Relaxed structures from a DFT study of these cases:
- RuO4 adsorbed on a full inhibitor layer of iodoethane (bound by EtI → C2H5* + I*; 2.7 per nm²) on bare Cu(111)
- the reaction [C2H4]H* + RuO4 → [C2H4]ORuO2(OH)* at a full inhibitor layer of iodoethane (bound by EtI → C2H5* + I*; 2.7 per nm²) on bare Cu(111)
- RuO4 adsorbed on a full inhibitor layer of iodoethane (bound by EtI → C2H5* + I*; 2.7 per nm²), less one molecule per cell, on bare Cu(111)
- the reaction RuO4 → RuO3* + O* at a full inhibitor layer of iodoethane (bound by EtI → C2H5* + I*; 2.7 per nm²), less one molecule per cell, on bare Cu(111)

They can include metastable forms and reference structures, such as a clean host or a free molecule. Learned potentials proposed many of the starting structures, and made any amorphous part.

A slab (C8Cu108H20I4O4Ru), relaxed in r2SCAN+rVV10 with the first 54 atoms held:
145
Lattice="13.0813 0 0 -6.5407 11.3288 0 0 0 25" pbc="T T F"
Cu 2.907 0 6
Cu 7.267 0 6
Cu 11.628 0 6
Cu 0.727 1.259 6
Cu 5.087 1.259 6
Cu 9.448 1.259 6
Cu -1.454 2.518 6
Cu 2.907 2.518 6
Cu 7.267 2.518 6
Cu 0.727 3.776 6
Cu 5.087 3.776 6
Cu 9.448 3.776 6
Cu -1.454 5.035 6
Cu 2.907 5.035 6
Cu 7.267 5.035 6
Cu -3.634 6.294 6
Cu 0.727 6.294 6
Cu 5.087 6.294 6
Cu -1.454 7.553 6
Cu 2.907 7.553 6
Cu 7.267 7.553 6
Cu -3.634 8.811 6
Cu 0.727 8.811 6
Cu 5.087 8.811 6
Cu -5.814 10.07 6
Cu -1.453 10.07 6
Cu 2.907 10.07 6
Cu 1.454 0 8.056
Cu 5.814 0 8.056
Cu 10.174 0 8.056
Cu -0.727 1.259 8.056
Cu 3.634 1.259 8.056
Cu 7.994 1.259 8.056
Cu 1.454 2.518 8.056
Cu 5.814 2.518 8.056
Cu 10.174 2.518 8.056
Cu -0.727 3.776 8.056
Cu 3.634 3.776 8.056
Cu 7.994 3.776 8.056
Cu -2.907 5.035 8.056
Cu 1.454 5.035 8.056
Cu 5.814 5.035 8.056
Cu -0.727 6.294 8.056
Cu 3.634 6.294 8.056
Cu 7.994 6.294 8.056
Cu -2.907 7.553 8.056
Cu 1.454 7.553 8.056
Cu 5.814 7.553 8.056
Cu -5.087 8.811 8.056
Cu -0.727 8.811 8.056
Cu 3.634 8.811 8.056
Cu -2.907 10.07 8.056
Cu 1.454 10.07 8.056
Cu 5.814 10.07 8.056
Cu 2.202 1.248 10.061
Cu 6.543 1.264 10.088
Cu 10.897 1.253 10.125
Cu -0.019 2.526 10.055
Cu 4.359 2.511 10.115
Cu 8.722 2.484 10.123
Cu 2.164 3.766 10.126
Cu 6.514 3.767 10.122
Cu 10.885 3.766 10.132
Cu -0.004 5.033 10.131
Cu 4.355 5.036 10.111
Cu 8.715 5.024 10.098
Cu -2.191 6.286 10.073
Cu 2.184 6.265 10.122
Cu 6.545 6.272 10.103
Cu -0.013 7.539 10.099
Cu 4.335 7.542 10.091
Cu 2.18 8.818 10.122
Cu 6.541 8.787 10.087
Cu -4.359 10.045 10.117
Cu -0.006 10.043 10.102
Cu 4.347 10.054 10.118
Cu -2.182 11.304 10.089
Cu 2.159 11.319 10.11
Cu 6.517 11.292 10.061
Cu 8.722 7.547 10.157
Cu -2.196 8.795 10.158
Cu 0.714 1.252 11.936
Cu 5.091 1.269 12.109
Cu 7.233 2.508 12.137
Cu 9.443 3.725 12.144
Cu 7.263 5.031 12.137
Cu 0.752 6.258 12.145
Cu 5.093 6.299 12.1
Cu 9.457 6.266 12.144
Cu -1.456 7.517 12.148
Cu 2.909 7.564 12.136
Cu 0.709 8.802 12.135
Cu 5.058 8.8 12.112
Cu 7.263 10.01 12.114
Cu -3.602 11.29 12.116
Cu 0.697 11.314 12.098
Cu 9.454 1.203 12.224
Cu 2.921 2.535 12.164
Cu 11.596 2.535 12.173
Cu 0.704 3.8 12.175
Cu 5.033 3.791 12.206
Cu 2.933 4.987 12.231
Cu -1.498 5.081 12.157
Cu 7.302 7.527 12.158
Cu -1.468 10.017 12.161
Cu 2.9 10.109 12.206
Cu 5.042 11.312 12.171
Cu -3.649 8.817 12.353
O 2.285 1.232 13.477
O -0.062 2.596 13.544
O 6.506 11.223 13.473
C -2.069 6.076 13.878
C 9.462 0.074 14.034
C 3.894 4.442 14.047
H -3.144 6.197 14.105
H -1.643 7.068 14.11
H 8.632 0.764 14.224
H 4.972 4.291 14.228
H 3.753 5.51 14.247
H 2.472 10.413 14.222
I 5.762 0.076 14.35
C -3.983 9.421 14.275
I 7.989 3.771 14.391
I 1.434 7.543 14.389
I 5.768 7.615 14.353
H -5.067 9.505 14.369
H -3.574 10.43 14.355
Ru 0.748 1.213 14.606
H -1.938 4.091 14.799
H -0.419 4.974 14.807
H 11.043 1.291 14.922
H 2.025 3.717 14.917
C -1.5 5.085 14.9
C 10.553 0.323 15.067
H 3.374 2.583 15.064
C 3.106 3.638 15.071
H 4.779 10.879 15.057
H -3.868 7.567 15.426
H -2.355 8.491 15.397
C -3.444 8.572 15.408
H -1.715 5.446 15.913
H 10.103 0.339 16.066
H 3.315 4.03 16.073
O 0.771 1.18 16.269
H -3.717 9.048 16.358

A slab (C8Cu108H20I4O4Ru), relaxed in r2SCAN+rVV10 with the first 54 atoms held:
145
Lattice="13.0813 0 0 -6.5407 11.3288 0 0 0 25" pbc="T T F"
Cu 2.907 0 6
Cu 7.267 0 6
Cu 11.628 0 6
Cu 0.727 1.259 6
Cu 5.087 1.259 6
Cu 9.448 1.259 6
Cu -1.454 2.518 6
Cu 2.907 2.518 6
Cu 7.267 2.518 6
Cu 0.727 3.776 6
Cu 5.087 3.776 6
Cu 9.448 3.776 6
Cu -1.454 5.035 6
Cu 2.907 5.035 6
Cu 7.267 5.035 6
Cu -3.634 6.294 6
Cu 0.727 6.294 6
Cu 5.087 6.294 6
Cu -1.454 7.553 6
Cu 2.907 7.553 6
Cu 7.267 7.553 6
Cu -3.634 8.811 6
Cu 0.727 8.811 6
Cu 5.087 8.811 6
Cu -5.814 10.07 6
Cu -1.453 10.07 6
Cu 2.907 10.07 6
Cu 1.454 0 8.056
Cu 5.814 0 8.056
Cu 10.174 0 8.056
Cu -0.727 1.259 8.056
Cu 3.634 1.259 8.056
Cu 7.994 1.259 8.056
Cu 1.454 2.518 8.056
Cu 5.814 2.518 8.056
Cu 10.174 2.518 8.056
Cu -0.727 3.776 8.056
Cu 3.634 3.776 8.056
Cu 7.994 3.776 8.056
Cu -2.907 5.035 8.056
Cu 1.454 5.035 8.056
Cu 5.814 5.035 8.056
Cu -0.727 6.294 8.056
Cu 3.634 6.294 8.056
Cu 7.994 6.294 8.056
Cu -2.907 7.553 8.056
Cu 1.454 7.553 8.056
Cu 5.814 7.553 8.056
Cu -5.087 8.811 8.056
Cu -0.727 8.811 8.056
Cu 3.634 8.811 8.056
Cu -2.907 10.07 8.056
Cu 1.454 10.07 8.056
Cu 5.814 10.07 8.056
Cu 2.203 1.249 10.062
Cu 6.543 1.264 10.088
Cu 10.896 1.253 10.125
Cu -0.02 2.525 10.055
Cu 4.359 2.511 10.115
Cu 8.722 2.483 10.123
Cu 2.164 3.765 10.125
Cu 6.514 3.767 10.122
Cu 10.884 3.766 10.132
Cu -0.004 5.033 10.131
Cu 4.355 5.036 10.11
Cu 8.715 5.024 10.098
Cu -2.191 6.286 10.073
Cu 2.183 6.265 10.122
Cu 6.545 6.272 10.102
Cu -0.013 7.539 10.099
Cu 4.335 7.542 10.091
Cu 2.18 8.818 10.122
Cu 6.541 8.787 10.088
Cu -4.359 10.045 10.118
Cu -0.006 10.044 10.102
Cu 4.347 10.054 10.118
Cu -2.182 11.304 10.089
Cu 2.159 11.319 10.11
Cu 6.518 11.292 10.061
Cu 8.722 7.546 10.157
Cu -2.197 8.795 10.158
Cu 0.717 1.253 11.936
Cu 5.091 1.27 12.108
Cu 7.233 2.508 12.137
Cu 9.442 3.724 12.144
Cu 7.263 5.031 12.136
Cu 0.751 6.258 12.145
Cu 5.093 6.3 12.099
Cu 9.457 6.265 12.145
Cu -1.457 7.516 12.149
Cu 2.909 7.565 12.136
Cu 0.709 8.802 12.135
Cu 5.058 8.8 12.112
Cu 7.264 10.01 12.115
Cu -3.601 11.289 12.116
Cu 0.697 11.313 12.099
Cu 9.454 1.201 12.226
Cu 2.922 2.539 12.168
Cu 11.595 2.534 12.173
Cu 0.703 3.8 12.176
Cu 5.032 3.791 12.207
Cu 2.931 4.989 12.227
Cu -1.499 5.081 12.157
Cu 7.301 7.527 12.159
Cu -1.468 10.016 12.16
Cu 2.9 10.11 12.207
Cu 5.045 11.312 12.168
Cu -3.649 8.817 12.354
O 2.279 1.233 13.474
O -0.064 2.593 13.544
O 6.504 11.217 13.477
C -2.075 6.074 13.877
C 9.453 0.076 14.037
C 3.892 4.43 14.043
H -3.149 6.194 14.104
H -1.648 7.065 14.111
H 8.618 0.759 14.229
H 4.972 4.309 14.228
H 3.722 5.495 14.236
H 2.472 10.411 14.224
I 5.755 0.077 14.349
C -3.981 9.416 14.277
H -3.605 10.438 14.348
I 7.985 3.768 14.391
I 1.428 7.543 14.389
I 5.759 7.607 14.353
H -5.066 9.466 14.381
Ru 0.745 1.211 14.606
H -1.942 4.09 14.798
H -0.422 4.971 14.803
H 11.032 1.302 14.917
H 2.04 3.675 14.922
C -1.503 5.083 14.899
C 10.545 0.332 15.065
H 3.408 2.563 15.067
C 3.123 3.614 15.073
H 4.774 10.891 15.055
H -3.803 7.58 15.448
H -2.311 8.536 15.379
C -3.401 8.593 15.41
H -1.716 5.444 15.912
H 10.099 0.348 16.066
H 3.329 4.013 16.073
O 0.772 1.161 16.269
H -3.666 9.075 16.359

A slab (C8Cu108H20I4O4Ru), relaxed in r2SCAN+rVV10 with the first 54 atoms held:
145
Lattice="13.0813 0 0 -6.5407 11.3288 0 0 0 25" pbc="T T F"
Cu 2.907 0 6
Cu 7.267 0 6
Cu 11.628 0 6
Cu 0.727 1.259 6
Cu 5.087 1.259 6
Cu 9.448 1.259 6
Cu -1.454 2.518 6
Cu 2.907 2.518 6
Cu 7.267 2.518 6
Cu 0.727 3.776 6
Cu 5.087 3.776 6
Cu 9.448 3.776 6
Cu -1.454 5.035 6
Cu 2.907 5.035 6
Cu 7.267 5.035 6
Cu -3.634 6.294 6
Cu 0.727 6.294 6
Cu 5.087 6.294 6
Cu -1.454 7.553 6
Cu 2.907 7.553 6
Cu 7.267 7.553 6
Cu -3.634 8.811 6
Cu 0.727 8.811 6
Cu 5.087 8.811 6
Cu -5.814 10.07 6
Cu -1.453 10.07 6
Cu 2.907 10.07 6
Cu 1.454 0 8.056
Cu 5.814 0 8.056
Cu 10.174 0 8.056
Cu -0.727 1.259 8.056
Cu 3.634 1.259 8.056
Cu 7.994 1.259 8.056
Cu 1.454 2.518 8.056
Cu 5.814 2.518 8.056
Cu 10.174 2.518 8.056
Cu -0.727 3.776 8.056
Cu 3.634 3.776 8.056
Cu 7.994 3.776 8.056
Cu -2.907 5.035 8.056
Cu 1.454 5.035 8.056
Cu 5.814 5.035 8.056
Cu -0.727 6.294 8.056
Cu 3.634 6.294 8.056
Cu 7.994 6.294 8.056
Cu -2.907 7.553 8.056
Cu 1.454 7.553 8.056
Cu 5.814 7.553 8.056
Cu -5.087 8.811 8.056
Cu -0.727 8.811 8.056
Cu 3.634 8.811 8.056
Cu -2.907 10.07 8.056
Cu 1.454 10.07 8.056
Cu 5.814 10.07 8.056
Cu 8.708 0.005 10.128
Cu 10.887 1.248 10.108
Cu 6.537 1.256 10.104
Cu -0.012 2.493 10.08
Cu 4.36 2.492 10.095
Cu 8.723 2.492 10.129
Cu 2.175 3.764 10.069
Cu 6.523 3.759 10.114
Cu 10.886 3.772 10.14
Cu -0.021 5.049 10.107
Cu 4.358 5.03 10.103
Cu 8.712 5.023 10.098
Cu -2.196 6.288 10.069
Cu 2.183 6.266 10.117
Cu 6.539 6.273 10.098
Cu -0.014 7.543 10.104
Cu 4.342 7.542 10.099
Cu 8.714 7.541 10.139
Cu -2.188 8.799 10.137
Cu 2.17 8.789 10.079
Cu 6.537 8.796 10.092
Cu -4.364 10.063 10.065
Cu 0.004 10.051 10.103
Cu 4.375 10.058 10.113
Cu -2.188 11.31 10.085
Cu 6.546 11.317 10.107
Cu 2.185 1.266 10.163
Cu 0.696 3.793 12.04
Cu 5.06 1.242 12.106
Cu -1.479 2.576 12.13
Cu 5.059 3.744 12.144
Cu 7.245 5.021 12.133
Cu -3.627 6.291 12.145
Cu 0.73 6.258 12.148
Cu 5.067 6.265 12.108
Cu -1.479 7.52 12.143
Cu 2.912 7.534 12.139
Cu 7.27 7.512 12.141
Cu 0.724 8.795 12.142
Cu 5.069 8.812 12.144
Cu -1.448 10.02 12.133
Cu 2.901 10.035 12.075
Cu 7.286 10.028 12.109
Cu -3.632 11.31 12.13
Cu 0.74 11.302 12.146
Cu 5.089 11.267 12.13
Cu 9.446 1.211 12.232
Cu 0.768 1.287 12.167
Cu 7.243 2.478 12.152
Cu 2.909 2.553 12.206
Cu 9.425 3.752 12.153
Cu 2.891 4.983 12.161
Cu -1.497 5.078 12.183
Cu -3.675 8.861 12.184
O 12.329 1.284 13.427
C -4.383 10.028 13.838
C 3.504 3.778 13.927
C -2.145 6.208 13.89
H -5.459 10.188 14.049
H -3.967 11.028 14.074
H 4.562 3.696 14.228
H 3.253 4.83 14.161
H -3.21 6.333 14.153
H -1.687 7.177 14.159
O 9.928 0.955 14.28
I 5.694 0.043 14.367
I 7.879 3.791 14.404
I 1.457 7.523 14.413
I 5.721 7.495 14.38
H 2.886 1.828 14.746
H 1.587 3.018 14.676
H -2.072 4.177 14.684
H -0.499 4.979 14.675
H 2.241 10.58 14.659
C -1.571 5.134 14.821
C 2.658 2.892 14.854
H -4.329 8.094 14.859
H -2.784 8.959 14.886
C -3.868 9.08 14.926
C 9.237 0.08 15.212
Ru 11.598 1.116 15.259
O 0.071 0.07 15.544
H 8.453 0.651 15.715
H 2.853 3.154 15.9
H -1.717 5.422 15.87
H -4.112 9.491 15.914
H 4.242 10.017 15.924
C 3.842 11.015 16.112
O 11.585 2.403 16.313
H 6.446 10.762 16.252
H 3.729 11.217 17.176

A slab (C6Cu108H15I3O4Ru), relaxed in r2SCAN+rVV10 with the first 54 atoms held:
137
Lattice="13.0813 0 0 -6.5407 11.3288 0 0 0 22.5" pbc="T T F"
Cu 2.907 0 6
Cu 7.267 0 6
Cu 11.628 0 6
Cu 0.727 1.259 6
Cu 5.087 1.259 6
Cu 9.448 1.259 6
Cu -1.454 2.518 6
Cu 2.907 2.518 6
Cu 7.267 2.518 6
Cu 0.727 3.776 6
Cu 5.087 3.776 6
Cu 9.448 3.776 6
Cu -1.454 5.035 6
Cu 2.907 5.035 6
Cu 7.267 5.035 6
Cu -3.634 6.294 6
Cu 0.727 6.294 6
Cu 5.087 6.294 6
Cu -1.454 7.553 6
Cu 2.907 7.553 6
Cu 7.267 7.553 6
Cu -3.634 8.811 6
Cu 0.727 8.811 6
Cu 5.087 8.811 6
Cu -5.814 10.07 6
Cu -1.453 10.07 6
Cu 2.907 10.07 6
Cu 1.454 0 8.056
Cu 5.814 0 8.056
Cu 10.174 0 8.056
Cu -0.727 1.259 8.056
Cu 3.634 1.259 8.056
Cu 7.994 1.259 8.056
Cu 1.454 2.518 8.056
Cu 5.814 2.518 8.056
Cu 10.174 2.518 8.056
Cu -0.727 3.776 8.056
Cu 3.634 3.776 8.056
Cu 7.994 3.776 8.056
Cu -2.907 5.035 8.056
Cu 1.454 5.035 8.056
Cu 5.814 5.035 8.056
Cu -0.727 6.294 8.056
Cu 3.634 6.294 8.056
Cu 7.994 6.294 8.056
Cu -2.907 7.553 8.056
Cu 1.454 7.553 8.056
Cu 5.814 7.553 8.056
Cu -5.087 8.811 8.056
Cu -0.727 8.811 8.056
Cu 3.634 8.811 8.056
Cu -2.907 10.07 8.056
Cu 1.454 10.07 8.056
Cu 5.814 10.07 8.056
Cu 6.531 1.249 10.098
Cu 10.905 1.235 10.121
Cu 2.206 1.255 10.131
Cu -0.019 2.496 10.085
Cu 4.362 2.49 10.099
Cu 8.705 2.487 10.075
Cu -2.171 3.759 10.079
Cu 2.17 3.76 10.081
Cu 6.515 3.769 10.142
Cu -0.014 5.043 10.126
Cu 4.355 5.034 10.102
Cu 8.69 5.048 10.084
Cu -2.193 6.271 10.1
Cu 2.185 6.262 10.114
Cu 6.533 6.276 10.099
Cu 0.011 7.54 10.086
Cu 4.346 7.555 10.122
Cu 8.72 7.551 10.14
Cu -2.192 8.814 10.119
Cu 2.18 8.809 10.111
Cu 6.536 8.795 10.11
Cu 0.002 10.046 10.104
Cu -4.37 10.065 10.07
Cu 4.357 10.054 10.084
Cu -2.19 11.308 10.097
Cu 2.178 11.318 10.13
Cu 6.525 11.298 10.118
Cu 9.434 3.782 11.963
Cu 5.055 1.232 12.123
Cu 0.718 1.254 12.077
Cu 0.696 3.743 12.085
Cu 5.003 3.734 12.147
Cu 5.048 6.292 12.115
Cu 2.9 7.522 12.136
Cu 7.26 7.548 12.14
Cu -1.447 7.57 12.065
Cu 0.736 8.803 12.148
Cu -1.437 10.049 12.149
Cu -5.763 10.051 12.141
Cu 0.77 11.309 12.133
Cu 9.445 1.234 12.162
Cu -1.398 2.477 12.184
Cu 2.881 2.52 12.214
Cu 7.212 2.461 12.153
Cu -1.421 5.03 12.2
Cu 2.872 4.978 12.164
Cu 7.198 5.053 12.197
Cu 0.703 6.244 12.154
Cu -3.636 6.347 12.178
Cu 5.086 8.823 12.167
Cu -3.642 8.855 12.197
Cu 2.949 10.077 12.151
Cu 5.116 11.24 12.211
Cu -3.652 11.31 12.159
O 10.246 2.418 13.529
O 7.882 3.702 13.497
O -2.872 5.134 13.538
C 3.626 3.754 13.918
C -4.277 9.905 13.94
C 4.359 10.201 13.936
H 4.698 3.747 14.191
H 3.311 4.783 14.17
H 4.666 9.179 14.204
H -5.347 9.918 14.208
H 3.275 10.212 14.165
H -3.917 10.913 14.209
I 5.945 0.074 14.373
I 6.229 6.735 14.423
I 1.426 7.445 14.388
Ru 9.427 3.763 14.624
H 1.804 2.832 14.716
H -3.932 7.87 14.703
H -2.492 8.888 14.716
H 11.216 0.861 14.804
H 3.215 1.767 14.758
H 6.127 11.19 14.79
C 2.886 2.803 14.869
C -3.575 8.89 14.859
C 5.041 11.17 14.915
H 3.081 3.093 15.908
H -3.767 9.145 15.908
H 4.839 10.849 15.943
O 9.396 3.752 16.286

A slab (C6Cu108H15I3O4Ru), relaxed in r2SCAN+rVV10 with the first 54 atoms held:
137
Lattice="13.0813 0 0 -6.5407 11.3288 0 0 0 22.5" pbc="T T F"
Cu 2.907 0 6
Cu 7.267 0 6
Cu 11.628 0 6
Cu 0.727 1.259 6
Cu 5.087 1.259 6
Cu 9.448 1.259 6
Cu -1.454 2.518 6
Cu 2.907 2.518 6
Cu 7.267 2.518 6
Cu 0.727 3.776 6
Cu 5.087 3.776 6
Cu 9.448 3.776 6
Cu -1.454 5.035 6
Cu 2.907 5.035 6
Cu 7.267 5.035 6
Cu -3.634 6.294 6
Cu 0.727 6.294 6
Cu 5.087 6.294 6
Cu -1.454 7.553 6
Cu 2.907 7.553 6
Cu 7.267 7.553 6
Cu -3.634 8.811 6
Cu 0.727 8.811 6
Cu 5.087 8.811 6
Cu -5.814 10.07 6
Cu -1.453 10.07 6
Cu 2.907 10.07 6
Cu 1.454 0 8.056
Cu 5.814 0 8.056
Cu 10.174 0 8.056
Cu -0.727 1.259 8.056
Cu 3.634 1.259 8.056
Cu 7.994 1.259 8.056
Cu 1.454 2.518 8.056
Cu 5.814 2.518 8.056
Cu 10.174 2.518 8.056
Cu -0.727 3.776 8.056
Cu 3.634 3.776 8.056
Cu 7.994 3.776 8.056
Cu -2.907 5.035 8.056
Cu 1.454 5.035 8.056
Cu 5.814 5.035 8.056
Cu -0.727 6.294 8.056
Cu 3.634 6.294 8.056
Cu 7.994 6.294 8.056
Cu -2.907 7.553 8.056
Cu 1.454 7.553 8.056
Cu 5.814 7.553 8.056
Cu -5.087 8.811 8.056
Cu -0.727 8.811 8.056
Cu 3.634 8.811 8.056
Cu -2.907 10.07 8.056
Cu 1.454 10.07 8.056
Cu 5.814 10.07 8.056
Cu 6.535 1.246 10.072
Cu 10.899 1.239 10.074
Cu -0.008 2.503 10.07
Cu 4.355 2.489 10.096
Cu 8.748 2.499 10.136
Cu 2.158 3.762 10.096
Cu 6.51 3.771 10.121
Cu 10.889 3.782 10.114
Cu -0.008 5.032 10.126
Cu 4.354 5.025 10.092
Cu 8.719 5.01 10.102
Cu -2.196 6.287 10.095
Cu 2.186 6.267 10.113
Cu 6.546 6.271 10.091
Cu 0.005 7.54 10.077
Cu 4.342 7.536 10.098
Cu -4.363 7.556 10.125
Cu -2.198 8.831 10.115
Cu 2.185 8.81 10.123
Cu 6.544 8.798 10.098
Cu -0.004 10.044 10.104
Cu 4.362 10.036 10.1
Cu -4.375 10.072 10.071
Cu -2.197 11.32 10.103
Cu 2.166 11.313 10.099
Cu 2.177 1.262 10.162
Cu 6.517 11.314 10.158
Cu 5.086 1.244 12.126
Cu 7.27 2.476 12.082
Cu 11.594 2.475 12.058
Cu 0.728 3.758 12.126
Cu 2.892 4.977 12.146
Cu 5.071 6.236 12.088
Cu 0.729 6.281 12.133
Cu 2.925 7.529 12.148
Cu 7.259 7.534 12.132
Cu -1.476 7.6 12.062
Cu 0.721 8.812 12.143
Cu 5.102 8.777 12.128
Cu 0.751 11.324 12.104
Cu 9.47 1.218 12.165
Cu 0.695 1.255 12.175
Cu 2.937 2.527 12.207
Cu 5.071 3.727 12.162
Cu 7.217 4.96 12.181
Cu -1.462 5.125 12.158
Cu -3.635 6.368 12.176
Cu -3.665 8.874 12.187
Cu -5.802 10.063 12.157
Cu -1.445 10.066 12.152
Cu 2.937 10.052 12.161
Cu -3.658 11.322 12.164
Cu 5.043 11.268 12.197
Cu 9.494 3.698 12.312
O 8.696 5.099 13.314
O -0.088 2.618 13.562
C 3.63 3.773 13.902
C -4.319 9.987 13.916
C 3.619 11.244 13.902
H 3.256 4.785 14.147
O -1.25 5.29 14.077
H 9.578 0.822 14.157
H 4.707 3.839 14.158
H -5.386 10.089 14.186
H 2.938 10.418 14.179
H -3.886 10.965 14.193
I 5.96 0.078 14.381
Ru -1.582 3.577 14.351
I 5.742 7.36 14.356
I 1.403 7.499 14.37
H 12.132 0.607 14.621
H 1.888 2.727 14.732
H -4.131 7.926 14.67
H -2.618 8.834 14.696
H 3.388 1.786 14.791
C -3.699 8.917 14.831
H 5.296 10.203 14.828
C 4.827 11.187 14.848
C 2.968 2.79 14.878
O 10.504 2.77 15.419
H 11.036 0.052 15.873
H 3.146 3.123 15.907
H -3.877 9.183 15.88
